Relaxed structures: P4/nmm TaMoN(001) on Pnnm OsSb2(101)

5 cells of TaMoN(001) on 1 of OsSb2(101), with [2-10] along [010]; the film is strained by −1.5% and −2.4% in the plane and +1.4% along its normal. The learned potential PET-MAD placed the film on the substrate, for up to three pairs of terminations. DFT then relaxed up to 6 Å on each side of the interface, with the rest of the substrate held and the rest of the film rigid, and the same atoms of each slab alone.

The interface (20 Mo, 20 N, 16 Os, 32 Sb and 20 Ta atoms), relaxed in r2SCAN+rVV10:
108
Lattice="6.7031 0 0 0 6.7681 0 0 0 50.4" pbc="T T F"
Sb 2.369 3.094 6.616
Sb 0.98 6.474 6.624
Os 3.264 0.741 7.201
Os 0.084 4.124 7.2
Sb 5.731 1.724 7.373
Sb 4.324 5.114 7.365
Sb 2.399 1.544 9.447
Sb 0.954 4.922 9.446
Os 6.688 2.47 9.931
Os 3.365 5.856 9.929
Sb 5.758 0.067 10.399
Sb 4.299 3.457 10.398
Sb 0.948 3.354 12.24
Sb 2.403 6.738 12.24
Os 0 0.918 12.755
Os 3.352 4.302 12.755
Sb 4.3 1.867 13.269
Sb 5.755 5.251 13.269
Sb 0.948 1.816 15.076
Sb 2.403 5.2 15.076
Os 3.352 2.765 15.59
Os 0 6.149 15.59
Sb 4.3 0.33 16.104
Sb 5.755 3.714 16.104
Sb 0.948 0.279 17.912
Sb 2.403 3.663 17.912
Os 3.352 1.228 18.426
Os 0 4.612 18.426
Sb 5.755 2.176 18.94
Sb 4.3 5.56 18.94
Sb 2.403 2.126 20.747
Sb 0.948 5.51 20.747
Os 0 3.075 21.262
Os 3.352 6.459 21.262
Sb 5.755 0.639 21.776
Sb 4.3 4.023 21.776
Sb 2.409 0.573 23.61
Sb 0.954 3.944 23.595
Os 0.015 1.542 24.119
Os 3.333 4.925 24.078
Sb 4.318 2.493 24.58
Sb 5.743 5.857 24.555
Sb 2.336 5.696 26.55
Sb 0.937 2.33 26.562
Os 6.63 6.705 26.807
Os 3.346 3.333 26.937
Sb 4.278 0.867 27.333
Sb 5.764 4.3 27.371
Ta 3.323 3.277 29.409
N 1.349 3.929 29.945
N 6.676 6.667 29.947
N 2.624 1.276 29.98
N 5.28 2.591 30.018
N 3.966 5.26 29.965
Ta 4.637 0.558 30.186
Ta 0.623 1.913 30.221
Ta 5.999 4.611 30.187
Ta 1.966 5.973 30.216
Mo 2.63 1.24 32.129
Mo 5.309 2.586 32.145
Mo 1.309 3.946 32.118
Mo 3.981 5.292 32.126
Mo 6.657 6.65 32.131
Mo 4.644 0.547 33.637
Mo 0.616 1.915 33.633
Mo 5.999 4.616 33.635
Mo 1.968 5.982 33.63
Mo 3.303 3.267 33.653
Ta 2.636 1.235 35.505
Ta 5.317 2.589 35.505
Ta 1.295 3.942 35.505
Ta 3.977 5.296 35.505
Ta 6.658 6.65 35.505
N 4.646 0.558 35.852
N 0.625 1.912 35.852
N 3.306 3.266 35.852
N 5.987 4.619 35.852
N 1.965 5.973 35.852
N 2.635 1.235 37.791
N 5.316 2.589 37.791
N 1.294 3.942 37.791
N 3.976 5.296 37.791
N 6.657 6.649 37.791
Ta 4.646 0.558 38.136
Ta 0.624 1.911 38.136
Ta 3.305 3.265 38.136
Ta 5.987 4.619 38.136
Ta 1.965 5.972 38.136
Mo 2.63 1.231 39.981
Mo 5.311 2.584 39.981
Mo 1.289 3.938 39.981
Mo 3.971 5.292 39.981
Mo 6.652 6.645 39.981
Mo 4.641 0.554 41.498
Mo 0.62 1.908 41.498
Mo 3.301 3.262 41.498
Mo 5.982 4.615 41.498
Mo 1.96 5.969 41.498
Ta 2.635 1.232 43.358
Ta 5.316 2.586 43.358
Ta 1.294 3.939 43.358
Ta 3.975 5.293 43.358
Ta 6.657 6.647 43.358
N 4.645 0.554 43.728
N 0.623 1.908 43.728
N 3.305 3.261 43.728
N 5.986 4.615 43.728
N 1.964 5.968 43.728

The strained slab of P4/nmm TaMoN(001) alone (20 Mo, 20 N and 20 Ta atoms), relaxed in r2SCAN+rVV10:
60
Lattice="6.7031 0 0 0 6.7681 0 0 0 26.88" pbc="T T F"
N 2.638 1.237 6.496
N 5.319 2.591 6.496
N 1.297 3.944 6.496
N 3.979 5.298 6.496
N 6.66 6.652 6.496
Ta 4.649 0.56 6.888
Ta 0.627 1.914 6.888
Ta 3.308 3.268 6.888
Ta 5.989 4.621 6.888
Ta 1.968 5.975 6.888
Mo 2.638 1.237 8.723
Mo 5.319 2.591 8.723
Mo 1.297 3.944 8.723
Mo 3.978 5.298 8.723
Mo 6.66 6.651 8.723
Mo 4.649 0.56 10.267
Mo 0.627 1.914 10.267
Mo 3.308 3.267 10.267
Mo 5.989 4.621 10.267
Mo 1.967 5.974 10.267
Ta 2.638 1.237 12.125
Ta 5.319 2.59 12.125
Ta 1.297 3.944 12.125
Ta 3.978 5.298 12.125
Ta 6.66 6.651 12.125
N 4.648 0.56 12.471
N 0.626 1.914 12.471
N 3.308 3.267 12.471
N 5.989 4.621 12.471
N 1.967 5.975 12.471
N 2.637 1.237 14.41
N 5.318 2.59 14.41
N 1.296 3.944 14.41
N 3.977 5.298 14.41
N 6.659 6.651 14.41
Ta 4.648 0.559 14.755
Ta 0.626 1.913 14.755
Ta 3.307 3.267 14.755
Ta 5.988 4.62 14.755
Ta 1.966 5.974 14.755
Mo 2.632 1.232 16.6
Mo 5.313 2.586 16.6
Mo 1.291 3.94 16.6
Mo 3.972 5.293 16.6
Mo 6.654 6.647 16.6
Mo 4.643 0.556 18.117
Mo 0.621 1.91 18.117
Mo 3.303 3.263 18.117
Mo 5.984 4.617 18.117
Mo 1.962 5.971 18.117
Ta 2.636 1.234 19.977
Ta 5.318 2.587 19.977
Ta 1.296 3.941 19.977
Ta 3.977 5.295 19.977
Ta 6.658 6.648 19.977
N 4.647 0.555 20.347
N 0.625 1.909 20.347
N 3.306 3.263 20.347
N 5.988 4.616 20.347
N 1.966 5.97 20.347
